Relaxed structures: Fm-3m NaCl(100) on P4/nmm SrTiN2(001)

1 cell of NaCl(100) on 1 of SrTiN2(001), with [01-1] along [100]; the film is strained by −1.2% and −1.2% in the plane and +0.7% along its normal. The learned potential PET-MAD placed the film on the substrate, for up to three pairs of terminations. DFT then relaxed up to 6 Å on each side of the interface, with the rest of the substrate held and the rest of the film rigid, and the same atoms of each slab alone.

The interface (7 Cl, 12 N, 7 Na, 6 Sr and 6 Ti atoms), relaxed in r2SCAN+rVV10:
38
Lattice="3.877 0 0 0 3.877 0 0 0 53.76" pbc="T T F"
Sr 0.007 1.942 6.768
N 1.942 0 6.925
Ti 1.94 0.003 8.741
N 3.875 0.002 9.401
N 1.935 1.941 9.403
Ti 0 1.94 10.059
N 0 1.939 11.887
Sr 1.939 0 11.993
Sr 0 1.939 14.483
N 1.939 0 14.59
Ti 1.939 0 16.418
N 0 0 17.084
N 1.939 1.939 17.084
Ti 0 1.939 17.751
N 0 1.939 19.579
Sr 1.939 0 19.685
Sr 0 1.939 22.175
N 1.939 0 22.282
Ti 1.938 0 24.103
N 0 0.001 24.773
N 1.938 1.939 24.773
Ti 3.877 1.939 25.441
Sr 1.938 0.001 27.319
N 3.876 1.94 27.258
Na 3.875 1.941 29.907
Cl 1.936 0.002 30.2
Cl 3.872 1.943 32.895
Na 1.934 0.005 32.954
Cl 1.933 0.005 35.721
Na 3.872 1.943 35.721
Na 1.933 0.005 38.517
Cl 3.872 1.943 38.517
Cl 1.933 0.005 41.313
Na 3.872 1.943 41.313
Na 1.943 0.01 44.125
Cl 3.875 1.944 44.094
Na 3.875 1.943 46.846
Cl 1.936 0.003 46.957

The strained slab of Fm-3m NaCl(100) alone (7 Cl and 7 Na atoms), relaxed in r2SCAN+rVV10:
14
Lattice="3.877 0 0 0 3.877 0 0 0 30.24" pbc="T T F"
Cl 1.934 3.874 6.681
Na 3.872 1.933 6.797
Na 1.939 0.004 9.509
Cl 3.875 1.942 9.543
Cl 1.93 0.005 12.323
Na 3.868 1.944 12.323
Na 1.93 0.005 15.119
Cl 3.868 1.944 15.119
Cl 1.93 0.005 17.915
Na 3.868 1.944 17.915
Na 1.94 0.01 20.728
Cl 3.872 1.944 20.697
Na 3.871 1.943 23.449
Cl 1.933 0.003 23.559
